Relaxed structures from a DFT study of interstitial Ta at the 90° Shockley partial in Si (Fd-3m)

They can include metastable forms and reference structures, such as a clean host or a free molecule. Learned potentials proposed many of the starting structures, and made any amorphous part.

The defect in the dipole's cell (Si576Ta, charge +2, net moment 1 μB), relaxed in r2SCAN:
577
Lattice="18.8602 -18.9094 0.0129 21.0645 18.9094 -0.0214 0 0 15.3992" pbc="T T T"
Si 19.641 -16.148 0.018
Si 21.829 -15.348 0.019
Si 15.071 -12.993 0.014
Si 21.735 -12.991 0.015
Si 17.293 -12.2 0.017
Si 23.921 -12.164 0.015
Si 10.549 -9.863 0.016
Si 17.26 -9.836 0.013
Si 23.892 -9.823 0.013
Si 19.486 -9.051 0.013
Si 19.508 -6.691 0.016
Si 26.119 -6.708 0.018
Si 8.261 -5.884 0.009
Si 15.069 -5.896 0.006
Si 21.732 -5.898 0.02
Si 28.381 -3.582 0.05
Si 15.167 -3.53 0.005
Si 21.848 -3.54 0.011
Si 3.685 -2.756 0.019
Si 17.44 -2.755 0.007
Si 24.084 -2.745 0.009
Si 17.735 -0.406 0.015
Si 1.085 0.399 0.029
Si 19.972 0.4 -0.002
Si 20.258 2.748 0.007
Si 34.017 2.712 0.013
Si 7.338 2.788 0.002
Si 13.744 2.891 0.018
Si 29.327 3.433 0.05
Si 22.507 3.546 0.008
Si 15.954 3.599 0.008
Si 36.228 3.553 0.003
Si 29.362 5.832 0.022
Si 16.02 5.934 0.012
Si 22.618 5.904 0.004
Si 31.609 6.644 -0.001
Si 18.229 6.708 0.003
Si 24.862 6.679 0.008
Si 24.895 9.045 0.003
Si 11.639 9.051 0
Si 18.254 9.054 0.003
Si 13.846 9.802 0.018
Si 20.461 9.849 -0.003
Si 27.13 9.828 0.014
Si 20.431 12.204 -0.004
Si 27.105 12.204 0
Si 22.639 12.996 -0.006
Si 22.543 15.355 -0.009
Si 18.113 16.142 -0.018
Si 28.327 -5.921 0.063
Si 30.59 -2.855 0.143
Si 3.35 -0.398 0.08
Si 7.63 0.426 0.071
Si 13.866 12.139 0.138
Si 13.348 0.609 0.264
Si 31.142 -0.607 0.67
Si 11.134 0.614 1.254
Si 33.347 -0.6 1.661
Si 11.72 -3.425 1.806
Si 10.577 2.865 1.76
Si 16.325 -16.142 1.94
Si 18.526 -15.343 1.943
Si 18.422 -12.987 1.939
Si 25.021 -12.963 1.925
Si 13.898 -12.253 1.938
Si 20.629 -12.198 1.938
Si 13.892 -9.861 1.93
Si 20.594 -9.842 1.935
Si 27.182 -9.827 1.913
Si 16.132 -9.061 1.94
Si 29.399 -9.105 1.932
Si 9.432 -9.041 1.942
Si 22.801 -9.042 1.938
Si 16.163 -6.685 1.943
Si 22.826 -6.693 1.937
Si 9.436 -6.636 1.929
Si 18.408 -5.906 1.942
Si 25.04 -5.906 1.936
Si 11.687 -5.824 1.869
Si 25.137 -3.555 1.933
Si 4.838 -3.535 1.947
Si 18.516 -3.543 1.942
Si 33.756 -2.889 1.924
Si 14.057 -2.702 1.909
Si 20.767 -2.749 1.934
Si 21.036 -0.397 1.919
Si 27.605 -0.423 1.894
Si 23.303 0.397 1.876
Si 37.711 0.407 1.911
Si 23.616 2.744 1.922
Si 4.074 2.76 1.934
Si 16.967 2.754 1.939
Si 32.734 3.39 1.929
Si 19.192 3.546 1.934
Si 25.909 3.496 1.922
Si 6.226 3.605 1.906
Si 12.711 3.725 1.922
Si 32.721 5.805 1.92
Si 19.3 5.901 1.929
Si 25.988 5.871 1.923
Si 12.734 6.033 1.933
Si 14.948 6.733 1.932
Si 21.523 6.698 1.929
Si 8.339 6.761 1.864
Si 28.268 9.03 1.937
Si 14.96 9.062 1.947
Si 21.559 9.057 1.926
Si 17.157 9.847 1.925
Si 23.783 9.846 1.925
Si 17.125 12.189 1.927
Si 23.76 12.21 1.922
Si 19.316 12.993 1.917
Si 25.983 13.008 1.926
Si 19.215 15.342 1.909
Si 21.401 16.146 1.911
Si 21.082 18.504 1.923
Si 29.394 -6.788 1.954
Si 31.573 -5.996 2.048
Si 27.35 -2.778 1.971
Si 7.06 -2.707 1.955
Si 14.528 -0.375 2.011
Si 4.481 0.414 2
Si 16.745 0.4 1.964
Si 30.386 2.648 2.03
Si 28.25 6.63 1.96
Si 31.582 -3.674 2.081
Si 6.793 -0.341 2.106
Si 29.803 0.343 2.324
Si 11.232 -0.343 3.462
Si 34.256 0.344 3.677
Si 9.467 3.679 3.695
Si 26.083 -9.072 3.842
Si 12.776 -9.03 3.847
Si 12.791 -6.631 3.825
Si 10.659 -2.65 3.754
Si 24.29 -0.401 3.829
Si 36.569 -0.412 3.781
Si 1.105 0.406 3.843
Si 26.506 0.375 3.785
Si 33.988 2.709 3.826
Si 13.685 2.78 3.828
Si 22.521 3.544 3.848
Si 36.212 3.536 3.834
Si 22.629 5.906 3.848
Si 9.448 6.002 3.765
Si 24.876 6.685 3.846
Si 18.242 9.036 3.847
Si 24.912 9.06 3.845
Si 20.449 9.839 3.849
Si 20.417 12.194 3.844
Si 27.149 12.252 3.846
Si 22.625 12.986 3.843
Si 22.524 15.343 3.836
Si 18.117 16.152 3.833
Si 19.647 -16.145 3.868
Si 21.833 -15.342 3.87
Si 15.065 -13.008 3.857
Si 21.732 -12.993 3.863
Si 17.288 -12.212 3.861
Si 23.924 -12.197 3.859
Si 10.548 -9.869 3.862
Si 23.885 -9.854 3.858
Si 17.261 -9.848 3.859
Si 19.486 -9.06 3.86
Si 19.517 -6.7 3.859
Si 26.085 -6.745 3.855
Si 28.296 -6.037 3.862
Si 15.051 -5.869 3.865
Si 21.741 -5.903 3.86
Si 8.324 -5.804 3.863
Si 28.333 -3.731 3.868
Si 34.827 -3.606 3.874
Si 15.127 -3.493 3.871
Si 21.847 -3.548 3.855
Si 8.312 -3.389 3.854
Si 3.659 -2.766 3.861
Si 24.072 -2.755 3.853
Si 17.421 -2.742 3.869
Si 3.336 -0.406 3.868
Si 17.719 -0.393 3.924
Si 13.429 0.423 3.901
Si 19.989 0.399 3.877
Si 20.271 2.749 3.856
Si 26.984 2.702 3.88
Si 7.293 2.89 3.857
Si 15.9 3.553 3.857
Si 29.357 5.823 3.914
Si 15.994 5.907 3.858
Si 31.608 6.636 3.853
Si 18.209 6.687 3.851
Si 11.64 6.766 3.853
Si 11.637 9.085 3.862
Si 13.853 9.811 3.874
Si 27.152 9.859 3.854
Si 13.854 12.132 3.909
Si 16.026 12.962 3.857
Si 30.461 -2.857 4.012
Si 29.322 3.423 3.978
Si 7.703 0.601 4.123
Si 29.906 -0.609 4.533
Si 9.906 0.605 5.124
Si 27.694 -0.611 5.526
Si 10.444 2.849 5.628
Si 11.71 -3.435 5.739
Si 33.417 -0.422 5.711
Si 37.703 0.4 5.699
Si 8.354 6.742 5.715
Si 21.107 18.512 5.739
Si 16.301 -16.151 5.784
Si 18.509 -15.354 5.791
Si 18.412 -12.996 5.789
Si 25.02 -12.948 5.796
Si 13.941 -12.204 5.782
Si 20.621 -12.208 5.789
Si 20.584 -9.853 5.787
Si 13.915 -9.829 5.77
Si 27.19 -9.835 5.759
Si 22.792 -9.06 5.781
Si 29.395 -9.072 5.794
Si 9.43 -9.048 5.789
Si 16.15 -9.047 5.782
Si 29.393 -6.751 5.798
Si 16.178 -6.68 5.778
Si 22.811 -6.715 5.785
Si 9.434 -6.646 5.785
Si 31.586 -5.987 5.815
Si 18.421 -5.904 5.781
Si 25.021 -5.941 5.777
Si 11.681 -5.832 5.763
Si 4.821 -3.552 5.778
Si 25.088 -3.607 5.782
Si 18.532 -3.546 5.782
Si 27.296 -2.893 5.768
Si 33.714 -2.783 5.774
Si 7.029 -2.71 5.769
Si 14.017 -2.696 5.819
Si 20.783 -2.748 5.783
Si 21.061 -0.399 5.793
Si 4.318 0.407 5.82
Si 16.584 0.407 5.846
Si 23.298 0.408 5.774
Si 16.954 2.748 5.783
Si 4.078 2.771 5.782
Si 23.598 2.756 5.782
Si 19.187 3.54 5.777
Si 25.872 3.528 5.783
Si 32.859 3.513 5.783
Si 6.235 3.627 5.801
Si 12.657 3.577 5.755
Si 12.703 5.922 5.761
Si 19.297 5.898 5.775
Si 25.974 5.894 5.781
Si 32.784 5.885 5.773
Si 14.914 6.691 5.785
Si 21.524 6.689 5.773
Si 28.229 6.663 5.809
Si 14.944 9.032 5.792
Si 21.558 9.049 5.771
Si 28.26 9.049 5.786
Si 17.15 9.813 5.773
Si 23.783 9.835 5.771
Si 17.133 12.153 5.761
Si 23.754 12.199 5.765
Si 19.315 12.991 5.767
Si 25.975 12.993 5.768
Si 19.228 15.348 5.757
Si 21.414 16.15 5.761
Si 31.591 -3.667 5.873
Si 6.526 -0.375 5.882
Si 14.263 -0.335 5.947
Si 30.635 2.685 5.886
Si 31.232 0.378 6.175
Si 9.813 -0.375 7.309
Si 26.772 0.334 7.54
Si 10.409 -2.683 7.596
Si 24.449 -0.404 7.641
Si 34.527 0.385 7.592
Si 9.462 3.672 7.588
Si 9.438 5.994 7.642
Si 19.641 -16.148 7.716
Si 21.829 -15.348 7.718
Si 15.073 -12.992 7.713
Si 21.736 -12.991 7.713
Si 17.294 -12.199 7.716
Si 23.921 -12.163 7.712
Si 10.55 -9.864 7.716
Si 17.261 -9.835 7.713
Si 23.895 -9.821 7.708
Si 12.785 -9.052 7.697
Si 19.487 -9.05 7.712
Si 26.104 -9.042 7.684
Si 12.813 -6.666 7.675
Si 19.512 -6.69 7.712
Si 26.128 -6.704 7.695
Si 8.26 -5.884 7.709
Si 15.069 -5.896 7.706
Si 21.737 -5.897 7.704
Si 28.337 -5.919 7.707
Si 28.39 -3.582 7.724
Si 34.833 -3.627 7.663
Si 8.186 -3.511 7.697
Si 15.167 -3.53 7.704
Si 21.854 -3.539 7.713
Si 3.685 -2.756 7.717
Si 17.44 -2.755 7.705
Si 24.091 -2.745 7.703
Si 17.735 -0.406 7.713
Si 36.734 -0.404 7.658
Si 1.085 0.399 7.726
Si 19.972 0.4 7.695
Si 20.258 2.749 7.706
Si 27.025 2.695 7.67
Si 34.019 2.716 7.708
Si 7.338 2.788 7.701
Si 13.744 2.891 7.716
Si 29.332 3.432 7.744
Si 22.507 3.546 7.706
Si 15.953 3.6 7.706
Si 36.23 3.555 7.702
Si 29.363 5.831 7.722
Si 16.02 5.934 7.705
Si 22.618 5.904 7.703
Si 31.61 6.645 7.698
Si 11.645 6.727 7.682
Si 18.228 6.708 7.702
Si 24.862 6.679 7.706
Si 11.642 9.049 7.684
Si 24.895 9.046 7.702
Si 18.255 9.054 7.701
Si 13.848 9.803 7.726
Si 20.461 9.849 7.696
Si 27.13 9.828 7.713
Si 13.867 12.142 7.681
Si 20.432 12.204 7.69
Si 27.105 12.204 7.699
Si 16.054 12.952 7.683
Si 22.639 12.997 7.691
Si 22.542 15.355 7.689
Si 18.125 16.143 7.68
Si 30.597 -2.844 7.824
Si 3.35 -0.398 7.779
Si 7.629 0.426 7.771
Si 13.347 0.609 7.963
Si 31.144 -0.608 8.363
Si 11.134 0.613 8.954
Si 33.357 -0.595 9.35
Si 11.719 -3.425 9.505
Si 10.577 2.864 9.459
Si 16.327 -16.141 9.639
Si 18.528 -15.342 9.642
Si 18.423 -12.986 9.638
Si 25.018 -12.964 9.623
Si 13.898 -12.254 9.637
Si 20.63 -12.197 9.636
Si 13.892 -9.861 9.629
Si 20.594 -9.842 9.634
Si 27.179 -9.829 9.604
Si 16.132 -9.061 9.639
Si 29.406 -9.14 9.632
Si 9.432 -9.041 9.642
Si 22.804 -9.042 9.633
Si 29.35 -6.831 9.604
Si 16.164 -6.686 9.642
Si 22.815 -6.693 9.629
Si 9.435 -6.637 9.629
Si 31.65 -6.076 9.649
Si 18.41 -5.905 9.638
Si 25.025 -5.891 9.593
Si 11.687 -5.824 9.569
Si 4.837 -3.535 9.647
Si 18.515 -3.542 9.641
Si 25.142 -3.546 9.636
Si 33.815 -2.873 9.615
Si 14.056 -2.702 9.608
Si 20.766 -2.748 9.631
Si 21.039 -0.397 9.613
Si 27.603 -0.422 9.59
Si 23.308 0.395 9.561
Si 37.716 0.409 9.61
Si 23.617 2.743 9.619
Si 4.073 2.759 9.633
Si 16.967 2.754 9.636
Si 32.737 3.387 9.628
Si 19.192 3.546 9.633
Si 25.911 3.492 9.615
Si 6.225 3.603 9.605
Si 12.711 3.723 9.622
Si 32.721 5.804 9.62
Si 19.3 5.9 9.628
Si 25.988 5.869 9.621
Si 12.736 6.03 9.63
Si 14.952 6.724 9.631
Si 21.523 6.698 9.627
Si 8.336 6.757 9.564
Si 28.268 9.03 9.636
Si 14.968 9.05 9.637
Si 21.56 9.057 9.624
Si 17.162 9.843 9.628
Si 23.784 9.846 9.624
Si 17.14 12.185 9.618
Si 23.76 12.211 9.621
Si 19.328 12.992 9.616
Si 25.983 13.008 9.625
Si 19.223 15.342 9.608
Si 21.407 16.147 9.612
Si 21.086 18.505 9.624
Si 27.371 -2.786 9.655
Si 7.06 -2.707 9.655
Si 14.528 -0.375 9.71
Si 4.48 0.413 9.699
Si 16.745 0.4 9.661
Si 30.388 2.649 9.729
Si 28.25 6.63 9.658
Si 31.626 -3.579 9.761
Si 6.792 -0.341 9.806
Si 29.799 0.341 10.019
Si 11.233 -0.344 11.162
Si 34.26 0.337 11.374
Si 9.466 3.675 11.395
Si 26.097 -9.071 11.541
Si 12.776 -9.031 11.546
Si 12.791 -6.631 11.524
Si 28.198 -6.149 11.547
Si 10.659 -2.65 11.453
Si 24.276 -0.398 11.525
Si 36.575 -0.41 11.482
Si 1.107 0.409 11.544
Si 26.49 0.377 11.474
Si 33.988 2.705 11.526
Si 13.685 2.778 11.528
Si 22.521 3.542 11.545
Si 36.213 3.534 11.534
Si 22.629 5.906 11.547
Si 9.445 5.999 11.465
Si 24.875 6.684 11.543
Si 18.246 9.033 11.548
Si 24.912 9.06 11.544
Si 20.452 9.838 11.55
Si 20.423 12.193 11.545
Si 27.149 12.252 11.545
Si 22.628 12.986 11.544
Si 22.525 15.343 11.538
Si 18.133 16.155 11.536
Si 19.649 -16.142 11.568
Si 21.836 -15.339 11.569
Si 15.064 -13.009 11.557
Si 21.734 -12.987 11.562
Si 17.288 -12.213 11.561
Si 23.929 -12.192 11.558
Si 10.548 -9.87 11.562
Si 17.26 -9.848 11.559
Si 23.886 -9.845 11.558
Si 19.486 -9.06 11.559
Si 19.515 -6.7 11.558
Si 25.968 -6.731 11.559
Si 15.052 -5.87 11.564
Si 21.739 -5.901 11.558
Si 8.324 -5.804 11.563
Ta 30.486 -5.205 11.607
Si 28.371 -3.677 11.584
Si 34.844 -3.599 11.575
Si 15.126 -3.493 11.57
Si 21.842 -3.547 11.553
Si 8.311 -3.389 11.553
Si 3.66 -2.766 11.562
Si 24.067 -2.752 11.551
Si 17.419 -2.742 11.567
Si 30.604 -2.661 11.647
Si 3.337 -0.406 11.569
Si 17.72 -0.393 11.622
Si 13.429 0.422 11.601
Si 19.99 0.398 11.572
Si 20.271 2.749 11.555
Si 26.982 2.704 11.578
Si 7.292 2.889 11.556
Si 15.902 3.549 11.557
Si 29.356 5.825 11.614
Si 15.997 5.901 11.558
Si 31.608 6.635 11.553
Si 18.211 6.684 11.552
Si 11.64 6.751 11.554
Si 11.637 9.069 11.563
Si 13.857 9.764 11.572
Si 27.152 9.859 11.553
Si 13.931 12.073 11.613
Si 16.065 12.975 11.553
Si 29.32 3.424 11.675
Si 7.703 0.6 11.823
Si 29.817 -0.532 12.282
Si 9.906 0.604 12.823
Si 27.622 -0.6 13.254
Si 10.444 2.847 13.328
Si 11.71 -3.435 13.438
Si 33.414 -0.424 13.409
Si 37.703 0.401 13.402
Si 8.353 6.741 13.414
Si 21.108 18.513 13.44
Si 16.302 -16.151 13.485
Si 18.51 -15.354 13.491
Si 18.412 -12.996 13.489
Si 25.018 -12.947 13.498
Si 13.94 -12.207 13.482
Si 20.621 -12.208 13.489
Si 20.582 -9.853 13.487
Si 13.913 -9.831 13.47
Si 27.186 -9.834 13.468
Si 22.791 -9.061 13.485
Si 29.399 -9.088 13.495
Si 9.43 -9.048 13.488
Si 16.149 -9.048 13.481
Si 16.177 -6.681 13.478
Si 22.79 -6.717 13.493
Si 9.434 -6.646 13.485
Si 18.421 -5.904 13.482
Si 24.993 -5.928 13.521
Si 11.681 -5.832 13.463
Si 4.821 -3.552 13.479
Si 25.08 -3.599 13.48
Si 18.528 -3.546 13.48
Si 27.297 -2.898 13.494
Si 33.723 -2.785 13.469
Si 7.03 -2.71 13.47
Si 14.017 -2.697 13.518
Si 20.778 -2.748 13.482
Si 21.055 -0.399 13.492
Si 4.319 0.408 13.52
Si 16.586 0.406 13.546
Si 23.291 0.409 13.476
Si 16.955 2.747 13.485
Si 4.078 2.772 13.482
Si 23.595 2.757 13.481
Si 19.188 3.538 13.477
Si 25.868 3.53 13.482
Si 32.859 3.507 13.483
Si 6.235 3.627 13.5
Si 12.658 3.575 13.455
Si 12.705 5.919 13.466
Si 19.298 5.897 13.476
Si 25.972 5.896 13.479
Si 32.782 5.882 13.473
Si 14.918 6.681 13.487
Si 21.525 6.688 13.473
Si 28.228 6.664 13.509
Si 14.95 9.02 13.499
Si 21.56 9.048 13.472
Si 28.259 9.05 13.486
Si 17.153 9.812 13.472
Si 23.784 9.834 13.471
Si 17.141 12.152 13.467
Si 23.755 12.199 13.466
Si 19.322 12.991 13.47
Si 25.975 12.993 13.469
Si 19.228 15.347 13.464
Si 21.414 16.15 13.464
Si 29.348 -6.77 13.553
Si 31.673 -6.079 13.596
Si 31.589 -3.648 13.573
Si 6.527 -0.376 13.583
Si 14.264 -0.336 13.647
Si 30.628 2.688 13.588
Si 31.235 0.378 13.894
Si 9.813 -0.375 15.009
Si 10.409 -2.683 15.296
Si 26.738 0.349 15.268
Si 34.518 0.377 15.298
Si 9.462 3.671 15.287
Si 9.437 5.994 15.342
Si 12.785 -9.052 15.397
Si 26.101 -9.045 15.393
Si 12.813 -6.666 15.374
Si 34.814 -3.623 15.381
Si 8.187 -3.511 15.397
Si 24.428 -0.402 15.352
Si 36.728 -0.405 15.357
Si 27.017 2.705 15.372
Si 11.644 6.729 15.383
Si 16.047 12.955 15.377
